Relaxed structures from a DFT study of interstitial P in GaP (F-43m)

They can include metastable forms, forms that only their symmetry keeps from distorting, and reference structures, such as a clean host or a free molecule. Many lattices were held, and may come from another functional. Learned potentials proposed many of the starting structures, and made any amorphous part.

A supercell with the defect (108 Ga and 109 P atoms, charge -1), relaxed in r2SCAN:
217
Lattice="0 0 16.3558 0 16.3559 0 -16.3559 0 0" pbc="T T T"
Ga -16.353 0.001 -0.001
Ga -8.18 2.728 0.004
Ga -16.347 5.459 0.002
Ga -10.902 5.451 0.001
Ga -5.458 5.451 0.002
Ga -13.621 8.175 0.009
Ga -8.18 8.176 -0.001
Ga -10.899 10.898 0.009
Ga -2.731 13.623 0
P -14.982 1.377 1.342
P -4.098 1.376 1.341
P -1.37 4.114 1.336
P -1.35 9.469 1.291
P -4.102 12.246 1.342
P -14.978 12.256 1.337
P -12.218 14.98 1.314
P -6.841 14.994 1.335
P -9.536 1.365 1.368
P -12.26 4.09 1.365
P -6.819 4.09 1.366
P -14.984 6.815 1.372
P -9.542 6.814 1.364
P -4.099 6.807 1.364
P -12.264 9.54 1.372
P -6.824 9.532 1.369
P -9.547 12.26 1.377
P -1.363 14.99 1.357
Ga -13.559 0.002 2.639
Ga -2.741 10.787 2.62
Ga -2.73 0.014 2.699
Ga -10.899 2.728 2.73
Ga -5.453 2.727 2.726
Ga -16.35 2.771 2.677
Ga -13.62 5.452 2.73
Ga -8.181 5.451 2.728
Ga -2.727 5.454 2.727
Ga -16.349 8.182 2.732
Ga -10.902 8.178 2.731
Ga -5.463 8.166 2.73
Ga -13.632 10.908 2.733
Ga -8.179 10.899 2.736
Ga -16.344 13.614 2.705
Ga -10.913 13.624 2.74
Ga -5.495 13.618 2.682
Ga -8.175 16.354 2.73
P -1.371 12.115 3.913
P -1.39 1.455 4.008
P -14.907 15.026 3.961
P -4.163 15.024 4
P -12.262 1.362 4.077
P -6.808 1.363 4.096
P -14.989 4.092 4.084
P -9.539 4.09 4.092
P -4.098 4.097 4.092
P -12.264 6.817 4.093
P -6.828 6.811 4.094
P -1.363 6.817 4.088
P -9.55 9.544 4.097
P -4.102 9.522 4.075
P -14.998 9.557 4.104
P -12.295 12.281 4.112
P -6.812 12.257 4.09
P -9.539 14.99 4.092
Ga -2.759 13.558 5.133
Ga -16.28 0.137 5.238
Ga -16.352 5.458 5.448
Ga -2.727 8.184 5.449
Ga -10.908 16.354 5.45
Ga -13.631 2.721 5.451
Ga -8.178 2.725 5.453
Ga -2.728 2.743 5.455
Ga -10.903 5.453 5.453
Ga -5.459 5.456 5.457
Ga -13.629 8.187 5.451
Ga -8.182 8.183 5.456
Ga -10.918 10.912 5.456
Ga -5.424 10.915 5.47
Ga -0.024 10.939 5.458
Ga -8.169 13.627 5.453
Ga -13.697 13.658 5.461
Ga -5.447 16.35 5.465
P -0.83 14.542 5.889
P -15.01 1.363 6.803
P -9.541 1.36 6.815
P -4.072 1.363 6.825
P -12.265 4.087 6.809
P -6.817 4.087 6.82
P -1.363 4.103 6.815
P -14.99 6.819 6.814
P -9.541 6.814 6.814
P -4.092 6.819 6.815
P -12.271 9.543 6.824
P -6.812 9.543 6.806
P -1.363 9.543 6.815
P -9.541 12.269 6.815
P -4.026 12.313 6.757
P -12.276 14.989 6.808
P -6.805 14.989 6.822
P -15.056 12.314 6.875
P -1.888 14.541 7.729
Ga -16.354 2.743 8.174
Ga -10.905 2.725 8.176
Ga -5.451 2.721 8.179
Ga -13.623 5.456 8.173
Ga -8.179 5.453 8.177
Ga -2.73 5.458 8.181
Ga -10.9 8.183 8.174
Ga -5.453 8.186 8.179
Ga 0 8.184 8.18
Ga -13.658 10.917 8.161
Ga -8.164 10.912 8.174
Ga -2.702 10.937 8.174
Ga -10.913 13.628 8.177
Ga -5.385 13.657 8.169
Ga -13.636 16.349 8.165
Ga -8.174 16.353 8.18
Ga -2.801 0.132 8.386
Ga -16.325 13.551 8.5
P -12.274 1.363 9.533
P -14.984 4.097 9.538
P -9.543 4.09 9.538
P -4.093 4.092 9.545
P -12.254 6.811 9.536
P -6.818 6.817 9.537
P -1.364 6.817 9.542
P -9.532 9.544 9.533
P -4.084 9.556 9.526
P -12.269 12.257 9.541
P -6.787 12.281 9.518
P -9.543 14.99 9.538
P -6.819 1.361 9.553
P -1.337 1.451 9.618
P -14.981 9.522 9.555
P -14.92 15.022 9.629
P -1.356 12.11 9.721
P -4.171 15.024 9.666
Ga -16.351 0.013 10.931
Ga -13.629 2.726 10.904
Ga -8.183 2.727 10.899
Ga -10.9 5.452 10.901
Ga -5.461 5.452 10.899
Ga 0.001 5.454 10.903
Ga -13.619 8.165 10.899
Ga -8.18 8.178 10.899
Ga -2.733 8.181 10.899
Ga -10.902 10.899 10.895
Ga -5.45 10.908 10.898
Ga -13.588 13.618 10.948
Ga -8.169 13.624 10.89
Ga -2.737 13.612 10.926
Ga -10.907 16.353 10.899
Ga -5.52 0 10.99
Ga -2.731 2.769 10.951
Ga -16.34 10.786 11.013
P -14.983 1.377 12.289
P -9.546 1.365 12.262
P -4.1 1.376 12.288
P -12.262 4.09 12.263
P -6.822 4.089 12.264
P -1.357 4.112 12.292
P -14.984 6.806 12.265
P -9.54 6.814 12.265
P -4.098 6.814 12.258
P -12.258 9.532 12.261
P -6.817 9.54 12.258
P -1.376 9.468 12.34
P -14.979 12.246 12.289
P -9.535 12.26 12.252
P -4.104 12.255 12.293
P -12.241 14.993 12.295
P -6.863 14.98 12.315
P -1.363 14.99 12.274
Ga -13.621 0.002 13.639
Ga -8.202 0.002 13.645
Ga -2.728 0.001 13.631
Ga -16.352 2.736 13.643
Ga -10.902 2.728 13.626
Ga -5.461 2.735 13.638
Ga -13.623 5.451 13.627
Ga -8.18 5.451 13.629
Ga -2.734 5.457 13.627
Ga -10.902 8.176 13.63
Ga -5.46 8.175 13.621
Ga -13.612 10.891 13.637
Ga -8.183 10.898 13.622
Ga -2.734 10.89 13.646
Ga -16.352 13.624 13.631
Ga -10.884 13.62 13.632
Ga -5.467 13.62 13.646
Ga -16.346 8.133 13.662
P -12.254 1.368 14.994
P -6.827 1.368 14.991
P -1.363 1.365 14.993
P -14.983 4.1 14.995
P -9.541 4.089 14.993
P -4.099 4.1 14.989
P -12.263 6.813 14.994
P -6.819 6.813 14.991
P -1.364 6.779 14.993
P -14.979 9.523 14.99
P -9.541 9.538 14.993
P -4.103 9.523 14.996
P -12.247 12.254 14.988
P -6.835 12.254 14.998
P -1.363 12.26 14.993
P -14.988 14.99 14.993
P -9.541 14.987 14.992
P -4.094 14.99 14.993
Ga -10.879 0.002 16.34
Ga -5.46 0.002 16.346
Ga -13.621 2.735 16.347
Ga -2.73 2.736 16.342
Ga -2.734 8.133 16.324
Ga -16.347 10.89 16.341
Ga -5.469 10.891 16.349
Ga -13.615 13.62 16.34
Ga -8.198 13.62 16.353
